Relaxed structures from a DFT study of these cases:
- HfI4 adsorbed on a full inhibitor layer of butylphosphonic acid (bound by BuPO3H2 → PC4H10O3* + ½ H2; 5.4 per nm²) on bare W(110)
- the reaction [C4H10O3P]H* + HfI4 → [C4H10O3P]HfI3* + HI at a full inhibitor layer of butylphosphonic acid (bound by BuPO3H2 → PC4H10O3* + ½ H2; 5.4 per nm²) on bare W(110)
- the reaction HfI4 → HfI3* + I* at a full inhibitor layer of butylphosphonic acid (bound by BuPO3H2 → PC4H10O3* + ½ H2; 5.4 per nm²) on bare W(110)
- HfI4 adsorbed on a full inhibitor layer of butylphosphonic acid (bound by BuPO3H2 → PC4H10O3* + ½ H2; 5.4 per nm²), less one molecule per cell, on bare W(110)
- the reaction HfI4 → HfI3* + I* at a full inhibitor layer of butylphosphonic acid (bound by BuPO3H2 → PC4H10O3* + ½ H2; 5.4 per nm²), less one molecule per cell, on bare W(110)

They can include metastable forms and reference structures, such as a clean host or a free molecule. Learned potentials proposed many of the starting structures, and made any amorphous part.

A slab (C28H70O21P7W84), relaxed in r2SCAN+rVV10 with the first 42 atoms held:
210
Lattice="12.9382 0 0 -5.9863 11.47 0 0 0 30" pbc="T T F"
W 3.862 0.273 6
W 11.586 0.819 6
W 6.373 1.365 6
W 1.159 1.912 6
W 8.883 2.458 6
W 3.669 3.004 6
W -1.545 3.55 6
W 6.179 4.096 6
W 0.965 4.643 6
W 8.69 5.189 6
W 3.476 5.735 6
W -1.738 6.281 6
W 5.986 6.827 6
W 0.772 7.374 6
W 8.497 7.92 6
W 3.283 8.466 6
W -1.931 9.012 6
W 5.793 9.558 6
W 0.579 10.104 6
W -4.635 10.651 6
W 3.09 11.197 6
W 0 0 8.235
W 7.724 0.546 8.235
W 2.51 1.092 8.235
W 10.235 1.639 8.235
W 5.021 2.185 8.235
W -0.193 2.731 8.235
W 7.531 3.277 8.235
W 2.317 3.823 8.235
W 10.042 4.37 8.235
W 4.828 4.916 8.235
W -0.386 5.462 8.235
W 7.338 6.008 8.235
W 2.124 6.554 8.235
W -3.09 7.101 8.235
W 4.635 7.647 8.235
W -0.579 8.193 8.235
W 7.145 8.739 8.235
W 1.931 9.285 8.235
W -3.283 9.832 8.235
W 4.441 10.378 8.235
W -0.772 10.924 8.235
W -1.541 3.549 10.437
W 3.863 0.282 10.47
W 11.586 0.826 10.47
W 6.373 1.366 10.478
W 1.153 1.909 10.472
W 8.894 2.46 10.462
W 3.664 3.013 10.481
W 6.183 4.099 10.479
W 0.97 4.64 10.478
W 8.692 5.19 10.474
W 3.481 5.737 10.48
W -1.727 6.285 10.455
W 5.981 6.82 10.484
W 0.786 7.394 10.466
W 8.489 7.908 10.458
W 3.286 8.46 10.478
W -1.934 9.017 10.454
W 5.786 9.552 10.486
W 0.572 10.104 10.467
W -4.647 10.652 10.462
W 3.079 11.183 10.459
W 7.728 0.55 12.64
W 10.237 1.637 12.571
W 7.571 3.275 12.649
W 10.062 4.373 12.644
W -0.4 5.455 12.554
W -3.054 7.119 12.643
W -3.311 9.815 12.589
W 0.003 0.028 12.678
W 2.536 1.066 12.658
W 5.047 2.194 12.68
W -0.218 2.732 12.698
W 2.328 3.828 12.652
W 4.843 4.91 12.73
W 7.376 6 12.69
W 2.065 6.562 12.673
W 4.607 7.615 12.69
W -0.584 8.192 12.68
W 7.124 8.723 12.677
W 1.942 9.324 12.684
W 4.443 10.376 12.657
W -0.792 10.925 12.651
O 5.218 2.208 14.811
O -0.201 2.689 14.845
O 5 5.025 14.829
O 7.611 6.001 14.84
O -3.02 7.128 14.83
O -0.457 8.182 14.816
O 7.031 8.837 14.823
O 1.876 9.268 14.8
O 6.893 11.41 14.804
O 2.747 0.854 14.871
O 7.612 3.176 14.879
O 1.625 6.742 14.909
O 4.527 7.51 14.891
O -3.278 9.829 14.889
O -0.994 10.942 14.892
O 9.758 4.591 14.972
O 4.758 10.089 15.003
O 7.323 0.728 15.14
H 2.701 2.561 15.063
O 2.265 3.459 15.063
H 9.062 3.876 15.068
H -2.938 8.917 15.085
H 4.411 9.157 15.112
H 6.649 0.007 15.179
P 9.036 6.006 15.341
P 0.989 8.133 15.298
P 6.354 10.099 15.319
P -2.431 11.123 15.343
P 6.614 2.158 15.39
H 0.858 5.618 15.455
P 0.794 3.399 15.699
P 4.687 6.219 15.708
H 2.609 6.203 15.93
O 0.434 4.869 16.021
O 3.372 5.962 16.537
H 6.592 7.161 16.692
H -1.699 5.483 16.869
H 1.025 1.521 17.081
H 6.418 5.483 17.141
C 9.142 5.982 17.135
C 5.872 6.425 17.051
C 1.031 8.235 17.101
C 6.45 10.138 17.108
C -2.548 11.117 17.145
H 11.716 0.704 17.179
C 6.365 2.361 17.155
H 5.845 3.326 17.222
H 0.187 10.22 17.158
H 1.931 10.184 17.2
C 0.948 2.593 17.284
H 7.513 10.269 17.343
H 2.53 0.21 17.38
H 5.621 1.613 17.446
H 1.932 7.714 17.436
H -3.402 9.148 17.399
H 4.272 0.234 17.542
H 8.616 5.081 17.47
H 8.594 6.832 17.546
H 0.174 7.679 17.498
H 6.16 9.16 17.498
H 3.059 2.882 17.635
C -2.339 5.966 17.61
C 1.038 9.686 17.592
H -1.981 6.996 17.685
H -1.672 9.209 17.673
H 4.553 10.981 17.672
C 5.614 11.244 17.746
H -0.009 2.749 17.795
H 8.363 2.946 17.771
C -2.604 9.758 17.839
C 7.538 2.318 18.127
C 2.108 3.129 18.122
H 2.069 4.223 18.138
H 7.937 1.3 18.189
H 4.636 7.718 18.276
C 5.265 6.827 18.394
H -0.028 4.989 18.716
H 4.589 6.04 18.743
H 10.498 4.199 18.808
C -2.164 5.252 18.945
H 6.977 7.915 19.125
C 1.004 9.81 19.114
C 5.996 11.468 19.203
H 0.095 0.31 19.254
C -2.864 9.925 19.333
H 11.163 1.997 19.36
H 6.705 3.83 19.393
H 3.153 9.757 19.394
H 0.879 10.867 19.38
H 2.289 1.519 19.544
C 7.062 2.797 19.498
C -0.737 5.343 19.468
C 6.325 7.097 19.457
H 0.121 9.291 19.505
H -3.816 10.454 19.466
C 2.105 2.6 19.55
H 6.976 6.219 19.557
H 2.373 8.193 19.628
H -2.864 5.655 19.686
H -0.467 6.377 19.699
H -3.668 7.942 19.673
H 5.935 10.516 19.745
H 10.054 0.719 19.841
H 6.182 2.208 19.782
C 2.258 9.267 19.792
H -2.092 10.578 19.761
C 11.099 1.034 19.875
H 1.108 2.738 19.985
H 4.138 3.226 19.964
H -1.947 8.085 20.022
C -2.905 8.606 20.088
H 9.016 3.239 20.341
C 3.144 3.303 20.413
H -0.599 4.754 20.378
H 2.909 4.367 20.504
C 8.094 2.721 20.613
H 5.069 8.323 20.728
H 8.35 1.686 20.842
C 5.715 7.445 20.808
H 11.368 1.195 20.921
H 2.237 9.435 20.87
H -3.133 8.755 21.145
H 5.101 6.621 21.18
H 3.194 2.881 21.418
H 7.712 3.178 21.528
H 6.481 7.657 21.556

A slab (C28H70HfI4O21P7W84), relaxed in r2SCAN+rVV10 with the first 42 atoms held:
215
Lattice="12.9382 0 0 -5.9863 11.47 0 0 0 32.5" pbc="T T F"
W 3.862 0.273 6
W 11.586 0.819 6
W 6.373 1.365 6
W 1.159 1.912 6
W 8.883 2.458 6
W 3.669 3.004 6
W -1.545 3.55 6
W 6.179 4.096 6
W 0.965 4.643 6
W 8.69 5.189 6
W 3.476 5.735 6
W -1.738 6.281 6
W 5.986 6.827 6
W 0.772 7.374 6
W 8.497 7.92 6
W 3.283 8.466 6
W -1.931 9.012 6
W 5.793 9.558 6
W 0.579 10.104 6
W -4.635 10.651 6
W 3.09 11.197 6
W 0 0 8.235
W 7.724 0.546 8.235
W 2.51 1.092 8.235
W 10.235 1.639 8.235
W 5.021 2.185 8.235
W -0.193 2.731 8.235
W 7.531 3.277 8.235
W 2.317 3.823 8.235
W 10.042 4.37 8.235
W 4.828 4.916 8.235
W -0.386 5.462 8.235
W 7.338 6.008 8.235
W 2.124 6.554 8.235
W -3.09 7.101 8.235
W 4.635 7.647 8.235
W -0.579 8.193 8.235
W 7.145 8.739 8.235
W 1.931 9.285 8.235
W -3.283 9.832 8.235
W 4.441 10.378 8.235
W -0.772 10.924 8.235
W 8.487 7.906 10.448
W 3.865 0.283 10.471
W 11.58 0.822 10.476
W 6.38 1.369 10.478
W 1.15 1.907 10.459
W 8.896 2.458 10.47
W 3.681 3.006 10.462
W -1.556 3.531 10.469
W 6.173 4.1 10.479
W 0.97 4.654 10.461
W 8.686 5.181 10.475
W 3.478 5.739 10.474
W -1.726 6.283 10.455
W 5.975 6.817 10.489
W 0.781 7.391 10.468
W 3.288 8.46 10.472
W -1.928 9.012 10.452
W 5.785 9.558 10.481
W 0.576 10.104 10.457
W -4.642 10.653 10.461
W 3.097 11.206 10.485
W 7.726 0.565 12.613
W -0.199 2.692 12.621
W 2.321 3.854 12.592
W 10.037 4.376 12.63
W -0.381 5.436 12.589
W -3.069 7.111 12.618
W 7.127 8.71 12.648
W -3.3 9.805 12.579
W 4.468 10.371 12.641
W -0.779 10.931 12.647
W 0.024 0.011 12.675
W 2.541 1.076 12.68
W 5.037 2.196 12.692
W 7.544 3.273 12.652
W 7.339 5.994 12.684
W 2.081 6.595 12.654
W 4.591 7.621 12.687
W -0.578 8.192 12.674
W 1.943 9.331 12.661
W 10.257 1.644 12.771
W 4.796 4.919 12.751
O 2.726 0.812 14.758
O 5.168 2.246 14.817
O 7.54 3.224 14.84
O -3.072 7.173 14.752
O -0.467 8.244 14.833
O 7.083 8.712 14.773
O 1.866 9.379 14.755
O 7.027 11.253 14.821
O 4.843 4.99 14.91
O 7.511 6.088 14.873
O 1.608 6.866 14.935
O -3.251 9.8 14.884
O -0.994 10.954 14.875
O 10.18 1.615 14.984
I 0.92 3.734 14.978
H 8.767 4.001 15.071
O 9.551 4.68 15.069
O 4.419 7.474 15.07
H -2.881 8.9 15.071
O 4.89 10.012 15.219
H 6.473 0.141 15.288
P 0.967 8.296 15.316
H 4.512 9.082 15.269
P -2.444 11.134 15.311
O 7.198 0.817 15.396
P 8.933 6.153 15.37
P 6.484 9.946 15.397
P 6.531 2.262 15.465
H 2.167 6.431 15.628
H -0.308 0.814 15.791
P 4.573 6.159 15.819
H 10.678 4.019 15.866
P 10.824 1.914 16.305
O -1.767 3.425 16.488
O 12.165 1.198 16.613
O 3.227 5.875 16.679
H 2.287 10.269 16.916
H 6.519 5.508 16.984
C 9.137 6.481 17.139
H 6.266 7.228 17.079
C 1.093 8.494 17.102
C -2.615 11.293 17.079
H 2.384 0.281 17.191
C 6.349 2.78 17.188
H 5.408 3.34 17.199
C 5.764 6.266 17.182
H -2.867 7.053 17.157
C 6.87 9.897 17.163
H 7.15 3.512 17.336
H 7.567 9.062 17.28
H 0.62 10.578 17.346
H 4.072 0.613 17.359
H 8.345 7.185 17.411
H 1.893 7.822 17.443
H -5.501 10.804 17.38
C 1.464 9.908 17.537
H 0.174 8.145 17.567
H 9.434 0.536 17.679
H -3.191 9.311 17.709
C 9.844 1.545 17.759
H 9 2.242 17.763
H 10.048 4.696 17.941
H 5.188 8.84 18.034
H -1.491 9.657 17.971
C -2.493 10.097 18.016
H 5.008 10.576 18.014
H 8.338 4.787 18.249
I -0.208 5.445 18.238
C 9.248 5.39 18.197
C 5.736 9.779 18.175
H 7.226 1.112 18.255
H 5.483 1.171 18.36
C 6.381 1.793 18.352
Hf 2.445 5.396 18.481
C 5.201 6.099 18.59
H 4.74 5.09 18.684
H 4.444 6.873 18.798
H 11.538 1.022 18.981
C 10.708 1.731 19.016
H 11.176 2.722 18.988
C 1.844 9.953 19.012
I 2.725 2.784 19.08
H 2.659 9.241 19.191
H 2.253 10.941 19.24
H 7.045 5.436 19.353
H -2.492 6.644 19.444
C -2.815 10.543 19.442
H -3.786 11.051 19.432
C 9.541 6.04 19.548
C 6.296 6.166 19.647
H 6.77 7.147 19.561
C 6.29 9.852 19.595
C 6.466 2.556 19.669
H 7.407 3.118 19.685
H 5.666 3.3 19.691
H 7.13 9.153 19.686
H -2.092 11.311 19.739
H 8.746 6.748 19.787
H 0.274 8.669 19.786
H -0.106 10.398 19.817
H 6.727 10.846 19.75
C 0.69 9.665 19.955
C 9.966 1.568 20.334
H -3.645 8.726 20.269
H 9.447 0.605 20.351
H 9.188 2.329 20.417
H 10.535 4.37 20.489
H 4.803 8.576 20.521
H -1.906 8.87 20.495
C -2.841 9.432 20.477
C 9.719 5.064 20.695
C 5.257 9.558 20.669
H 4.448 10.289 20.65
H 7.128 0.904 20.915
C 6.362 1.681 20.907
H 8.813 4.478 20.87
H 5.387 1.189 20.952
I 2.39 6.564 20.969
H 1.005 9.705 21
C 5.929 5.896 21.098
H 5.372 4.962 21.206
H 11.651 0.858 21.498
C 10.907 1.658 21.527
H 11.45 2.606 21.531
H 5.324 6.687 21.534
H -3.008 9.837 21.478
H 9.958 5.589 21.622
H 6.845 5.809 21.688
H 5.699 9.573 21.667
H 6.475 2.273 21.817
H 10.366 1.577 22.472

A slab (C28H70HfI4O21P7W84), relaxed in r2SCAN+rVV10 with the first 42 atoms held:
215
Lattice="12.9382 0 0 -5.9863 11.47 0 0 0 32.5" pbc="T T F"
W 3.862 0.273 6
W 11.586 0.819 6
W 6.373 1.365 6
W 1.159 1.912 6
W 8.883 2.458 6
W 3.669 3.004 6
W -1.545 3.55 6
W 6.179 4.096 6
W 0.965 4.643 6
W 8.69 5.189 6
W 3.476 5.735 6
W -1.738 6.281 6
W 5.986 6.827 6
W 0.772 7.374 6
W 8.497 7.92 6
W 3.283 8.466 6
W -1.931 9.012 6
W 5.793 9.558 6
W 0.579 10.104 6
W -4.635 10.651 6
W 3.09 11.197 6
W 0 0 8.235
W 7.724 0.546 8.235
W 2.51 1.092 8.235
W 10.235 1.639 8.235
W 5.021 2.185 8.235
W -0.193 2.731 8.235
W 7.531 3.277 8.235
W 2.317 3.823 8.235
W 10.042 4.37 8.235
W 4.828 4.916 8.235
W -0.386 5.462 8.235
W 7.338 6.008 8.235
W 2.124 6.554 8.235
W -3.09 7.101 8.235
W 4.635 7.647 8.235
W -0.579 8.193 8.235
W 7.145 8.739 8.235
W 1.931 9.285 8.235
W -3.283 9.832 8.235
W 4.441 10.378 8.235
W -0.772 10.924 8.235
W -1.731 6.286 10.449
W 8.487 7.908 10.45
W 3.865 0.282 10.476
W 11.581 0.823 10.473
W 6.379 1.371 10.484
W 1.151 1.906 10.461
W 8.893 2.457 10.475
W 3.685 3.006 10.468
W -1.555 3.533 10.473
W 6.171 4.101 10.487
W 0.973 4.656 10.461
W 8.683 5.181 10.481
W 3.475 5.728 10.463
W 5.978 6.814 10.479
W 0.777 7.388 10.474
W 3.285 8.458 10.46
W -1.93 9.012 10.454
W 5.793 9.571 10.464
W 0.577 10.105 10.464
W -4.64 10.653 10.465
W 3.098 11.208 10.485
W 7.719 0.571 12.632
W -0.201 2.68 12.622
W 2.325 3.858 12.59
W 10.036 4.374 12.632
W -0.369 5.438 12.593
W -3.067 7.11 12.618
W 4.605 7.634 12.578
W 7.121 8.703 12.646
W -3.303 9.802 12.585
W 4.46 10.366 12.622
W -0.787 10.918 12.648
W 0.023 0.003 12.68
W 2.535 1.081 12.695
W 5.034 2.197 12.696
W 7.542 3.278 12.658
W 7.332 5.992 12.701
W 2.105 6.609 12.669
W -0.573 8.17 12.683
W 1.941 9.341 12.665
W 10.263 1.641 12.773
W 4.788 4.942 12.786
O 2.726 0.808 14.774
O 5.189 2.203 14.83
O -3.073 7.165 14.759
O -0.409 8.106 14.844
O 7.052 8.653 14.782
O 1.809 9.437 14.762
O 6.999 11.186 14.824
O 7.553 3.197 14.853
I 0.791 3.954 14.897
O 7.516 6.061 14.898
O 1.863 6.944 14.917
O -3.271 9.796 14.892
O -1.001 10.919 14.882
O 10.235 1.591 14.985
O 4.83 5.018 14.971
H 8.792 3.985 15.066
O 9.57 4.665 15.055
H -2.91 8.891 15.076
H 6.586 0.046 15.224
O 7.278 0.757 15.24
H 2.848 7.133 15.236
P 1.022 8.257 15.313
O 4.881 9.946 15.306
P -2.446 11.123 15.32
P 6.572 2.184 15.436
P 8.942 6.135 15.379
P 6.478 9.883 15.431
H 4.484 9.049 15.453
H -0.239 0.783 15.73
O 4.148 7.357 15.755
H 10.643 3.996 15.887
P 4.521 5.923 16.13
P 10.904 1.889 16.295
O -0.628 1.286 16.534
O 11.13 3.415 16.53
O 3.298 5.347 16.987
H 2.494 10.055 16.966
C 9.18 6.435 17.15
C 1.165 8.378 17.103
C -2.611 11.266 17.091
H 2.36 0.181 17.226
C 6.433 2.583 17.195
H 6.544 5.199 17.158
H -2.794 6.958 17.161
C 6.911 9.862 17.184
H 5.497 3.149 17.26
H 6.333 6.927 17.261
H 7.708 9.118 17.27
H 4.023 0.63 17.374
H 7.244 3.299 17.358
C 5.819 5.973 17.392
H 8.429 7.179 17.435
H 1.902 7.624 17.404
H 0.848 10.483 17.362
H -5.576 10.831 17.405
H 9.629 0.373 17.64
H 0.218 8.086 17.556
C 1.635 9.75 17.568
H -3.041 9.234 17.674
C 9.989 1.398 17.757
H 9.112 2.049 17.822
H 10.013 4.601 17.925
H -1.361 9.683 17.895
H 5.336 8.626 18.031
C -2.387 10.054 17.989
H 5.032 10.34 18.134
H 7.343 0.893 18.198
H 8.307 4.766 18.233
C 9.244 5.324 18.193
C 5.821 9.59 18.218
H 5.599 0.929 18.339
C 6.491 1.56 18.327
I -0.155 5.292 18.365
Hf 2.466 5.095 18.742
C 5.289 5.828 18.819
H 11.733 0.888 18.915
H 4.823 4.826 18.925
C 10.884 1.57 18.994
H 11.322 2.575 18.983
H 4.527 6.601 19.013
C 1.992 9.765 19.048
H 2.781 9.025 19.231
H 2.428 10.737 19.294
C -2.688 10.424 19.44
I 2.738 2.535 19.534
H -2.446 6.498 19.469
H -3.668 10.913 19.473
H 7.545 2.871 19.647
H 7.144 5.202 19.598
C 9.569 5.921 19.559
C 6.421 9.619 19.621
C 6.607 2.304 19.656
H 5.804 3.044 19.709
H 7.27 8.925 19.653
H 8.801 6.644 19.832
H 6.818 6.901 19.84
H 0.395 8.503 19.791
H 0.023 10.233 19.789
H 6.853 10.61 19.799
H -1.973 11.188 19.761
C 6.369 5.906 19.887
C 0.811 9.498 19.961
H -3.503 8.579 20.213
H 9.715 0.363 20.339
C 10.183 1.351 20.326
H 9.369 2.071 20.439
H 10.526 4.19 20.426
H -1.754 8.692 20.371
C -2.681 9.264 20.42
H 4.973 8.301 20.56
C 9.73 4.895 20.667
C 5.433 9.277 20.723
H 8.812 4.324 20.826
H 4.622 10.006 20.769
H 7.323 0.657 20.879
C 6.548 1.424 20.893
H 5.58 0.923 20.97
H 1.093 9.549 21.015
I 2.43 6.441 21.142
C 5.962 5.59 21.319
H 11.939 0.722 21.432
H 5.409 4.649 21.379
H -2.8 9.621 21.445
C 11.147 1.473 21.498
H 11.631 2.453 21.51
H 9.989 5.376 21.612
H 5.917 9.257 21.702
H 6.682 2.02 21.799
H 5.335 6.363 21.756
H 6.857 5.491 21.937
H 10.637 1.338 22.454

A slab (C28H70O21P7W84), relaxed in r2SCAN+rVV10 with the first 42 atoms held:
210
Lattice="12.9382 0 0 -5.9863 11.47 0 0 0 30" pbc="T T F"
W 3.862 0.273 6
W 11.586 0.819 6
W 6.373 1.365 6
W 1.159 1.912 6
W 8.883 2.458 6
W 3.669 3.004 6
W -1.545 3.55 6
W 6.179 4.096 6
W 0.965 4.643 6
W 8.69 5.189 6
W 3.476 5.735 6
W -1.738 6.281 6
W 5.986 6.827 6
W 0.772 7.374 6
W 8.497 7.92 6
W 3.283 8.466 6
W -1.931 9.012 6
W 5.793 9.558 6
W 0.579 10.104 6
W -4.635 10.651 6
W 3.09 11.197 6
W 0 0 8.235
W 7.724 0.546 8.235
W 2.51 1.092 8.235
W 10.235 1.639 8.235
W 5.021 2.185 8.235
W -0.193 2.731 8.235
W 7.531 3.277 8.235
W 2.317 3.823 8.235
W 10.042 4.37 8.235
W 4.828 4.916 8.235
W -0.386 5.462 8.235
W 7.338 6.008 8.235
W 2.124 6.554 8.235
W -3.09 7.101 8.235
W 4.635 7.647 8.235
W -0.579 8.193 8.235
W 7.145 8.739 8.235
W 1.931 9.285 8.235
W -3.283 9.832 8.235
W 4.441 10.378 8.235
W -0.772 10.924 8.235
W -1.724 6.289 10.448
W -1.94 9.023 10.447
W 3.86 0.287 10.477
W 11.575 0.811 10.473
W 6.378 1.364 10.483
W 1.145 1.908 10.452
W 8.898 2.447 10.473
W 3.666 3.008 10.474
W -1.549 3.539 10.461
W 6.184 4.093 10.468
W 0.978 4.66 10.459
W 8.693 5.183 10.471
W 3.487 5.746 10.454
W 5.978 6.813 10.487
W 0.785 7.4 10.465
W 8.483 7.909 10.453
W 3.28 8.458 10.487
W 5.781 9.548 10.486
W 0.579 10.107 10.477
W -4.642 10.656 10.468
W 3.095 11.192 10.489
W -0.158 2.745 12.586
W 7.581 3.279 12.635
W 2.305 3.829 12.582
W 10.065 4.396 12.62
W -0.394 5.437 12.575
W -3.083 7.116 12.626
W -0.61 8.195 12.647
W -3.31 9.824 12.585
W 0.02 0.018 12.651
W 7.741 0.545 12.654
W 2.53 1.11 12.72
W 10.293 1.649 12.722
W 5.054 2.178 12.689
W 4.817 4.887 12.705
W 7.351 5.992 12.684
W 2.064 6.564 12.672
W 4.597 7.598 12.71
W 7.112 8.708 12.662
W 1.934 9.321 12.729
W 4.446 10.348 12.659
W -0.795 10.924 12.66
O 4.953 4.897 14.744
O -0.557 8.105 14.726
O 2.74 0.84 14.78
O 5.275 2.15 14.825
O 7.627 3.171 14.847
O 1.527 6.661 14.761
O -3.114 7.198 14.772
O 7.063 8.749 14.808
O 6.948 11.287 14.815
O 10.657 1.977 14.906
O 7.486 6.076 14.865
O 1.753 9.192 14.885
O -3.269 9.838 14.941
O -0.99 10.937 14.909
O 7.432 0.7 15.035
O 4.548 7.383 14.983
H 8.85 3.999 15.146
H -2.889 8.936 15.096
O 9.575 4.721 15.17
H 4.466 9.069 15.223
O 4.824 10.002 15.171
H 0.851 11.394 15.155
P 0.877 7.992 15.257
P -2.429 11.163 15.34
P 6.68 2.102 15.365
P 8.894 6.176 15.39
P 6.418 9.98 15.387
H 0.151 1.036 15.606
H 2.399 5.999 15.693
P 4.543 6.016 15.688
H -2.016 4.343 15.924
P 11.448 2.311 16.136
O -0.008 1.848 16.2
O 3.15 5.712 16.327
O -1.332 3.844 16.439
H 6.319 5.083 16.876
C 0.678 7.803 17.038
C 5.612 5.87 17.146
C -2.627 11.398 17.112
H 2.329 0.291 17.19
C 6.618 2.227 17.162
C 9.041 6.504 17.166
H 0.428 6.741 17.162
H -2.932 7.019 17.242
C 6.722 10.033 17.165
H 10.361 0.554 17.267
H 6.204 6.779 17.255
H -0.226 8.359 17.296
H 7.68 9.516 17.298
H 3.984 0.79 17.372
H 5.66 2.71 17.388
H 8.274 7.244 17.419
H 2.793 7.989 17.448
H 6.903 11.081 17.423
C 10.572 1.596 17.532
H 7.401 2.935 17.453
H 6.079 0.174 17.616
H 9.6 2.102 17.571
H -2.964 9.36 17.738
H 7.778 0.528 17.814
H 5.345 8.461 17.765
H 9.789 4.611 17.873
C 6.776 0.941 17.969
C 1.843 8.179 17.955
H 8.063 4.833 18.129
C 5.67 9.447 18.105
H -1.362 9.956 18.128
H 4.771 10.072 18.092
C -2.418 10.246 18.084
H 4.206 4.662 18.244
C 9.027 5.343 18.155
H 1.81 9.255 18.161
C 4.859 5.52 18.43
H 4.183 6.339 18.688
H 12.245 1.178 18.829
C 11.286 1.706 18.876
H 1.933 6.322 19.008
H -1.403 2.754 19.076
C 1.803 7.381 19.258
H 6.417 4.374 19.363
H -3.948 10.981 19.39
C 6.547 1.209 19.452
H -0.359 7.286 19.48
H 7.103 8.697 19.515
C 6.221 9.352 19.525
C -2.911 10.633 19.477
H 5.543 1.631 19.588
C 5.761 5.214 19.616
C 9.309 5.826 19.574
H -2.663 6.343 19.585
H 3.651 0.026 19.831
H 10.178 0.108 19.781
H 7.243 1.989 19.784
H 6.419 6.067 19.816
H 6.588 10.339 19.829
H 8.561 6.575 19.855
H 2.657 7.661 19.882
C 10.446 1.144 20.016
H -0.003 10.675 20.02
H 9.5 1.694 20.068
C 0.523 7.56 20.063
H -3.437 8.651 20.163
H 1.718 11.006 20.199
H 4.872 7.837 20.275
C 0.72 11.438 20.313
H 10.094 3.969 20.355
H 0.405 8.598 20.378
C 5.217 8.837 20.542
C -2.837 9.503 20.49
H 8.362 4.179 20.621
C 9.322 4.701 20.597
H -1.813 9.147 20.62
H 4.338 9.485 20.595
H 4.335 3.989 20.692
C 4.966 4.865 20.867
H 0.528 6.939 20.961
H 4.306 5.687 21.157
H 12.081 0.63 21.346
H 6.552 0.184 21.372
C 11.15 1.203 21.363
H 5.652 8.784 21.542
H -3.209 9.818 21.467
H 11.405 2.233 21.627
H 9.522 5.076 21.602
H 5.619 4.646 21.714
H 10.525 0.799 22.161
